Relaxed surfaces of SrTe (P4/nmm)

Miller indices refer to the conventional cell with roughly a = 5.7 Å, c = 4.1 Å. A slab's termination, or an adsorbate's site, needn't be the most stable one. Unless it was free, the lattice is the bulk crystal's, which may come from another functional.

A (001) slab (8 Sr and 8 Te atoms), relaxed in r2SCAN+rVV10:
16
Lattice="5.741 0 0 0 5.741 0 0 0 31.2861" pbc="T T F"
Te 2.871 0 7.748
Sr 0 0 9.328
Sr 2.871 2.871 9.328
Te 0 2.871 10.906
Te 2.871 0 11.923
Sr 0 0 13.55
Sr 2.871 2.871 13.55
Te 0 2.871 15.198
Te 2.871 0 16.088
Sr 0 0 17.736
Sr 2.871 2.871 17.736
Te 0 2.871 19.364
Te 2.871 0 20.381
Sr 0 0 21.958
Sr 2.871 2.871 21.958
Te 0 2.871 23.538

A (101) slab (10 Sr and 10 Te atoms), relaxed in r2SCAN+rVV10:
20
Lattice="5.741 0 0 0 7.0634 0 0 0 30.4502" pbc="T T F"
Te 0 3.739 7.85
Sr 0 0.075 7.997
Te 2.871 0.778 9.145
Sr 2.871 4.378 9.284
Sr 0 2.411 11.155
Te 0 6.044 11.342
Te 2.871 3.329 12.461
Sr 2.871 7.006 12.612
Sr 0 4.844 14.483
Te 0 1.452 14.656
Te 2.871 5.803 15.794
Sr 2.871 2.411 15.967
Sr 0 0.249 17.839
Te 0 3.926 17.99
Te 2.871 1.211 19.109
Sr 2.871 4.845 19.295
Sr 0 2.878 21.166
Te 0 6.477 21.306
Sr 2.871 0.117 22.453
Te 2.871 3.516 22.6

A (102) slab (14 Sr and 14 Te atoms), relaxed in r2SCAN+rVV10 with the first 12 atoms held:
28
Lattice="5.741 0 0 0 12.1971 0 0 0 29.3864" pbc="T T F"
Te 2.871 8.778 12.002
Sr 0 2.776 12.272
Sr 2.871 0.074 13.241
Te 0 6.269 13.51
Te 2.871 3.374 13.939
Sr 0 9.569 14.209
Sr 2.871 6.867 15.177
Te 0 0.865 15.447
Te 2.871 10.166 15.876
Sr 0 4.165 16.146
Sr 2.871 1.462 17.114
Te 0 7.658 17.384
Te 0 10.607 7.849
Sr 0 1.699 8.585
Sr 2.871 11.007 9.443
Te 0 5.038 9.587
Te 2.871 2.003 10.041
Sr 0 8.293 10.363
Sr 2.871 5.329 11.234
Te 0 11.714 11.682
Te 2.871 4.722 17.705
Sr 0 11.107 18.152
Sr 2.871 8.143 19.024
Te 0 2.235 19.345
Te 2.871 11.398 19.8
Sr 0 5.429 19.943
Sr 2.871 2.539 20.801
Te 2.871 5.829 21.537
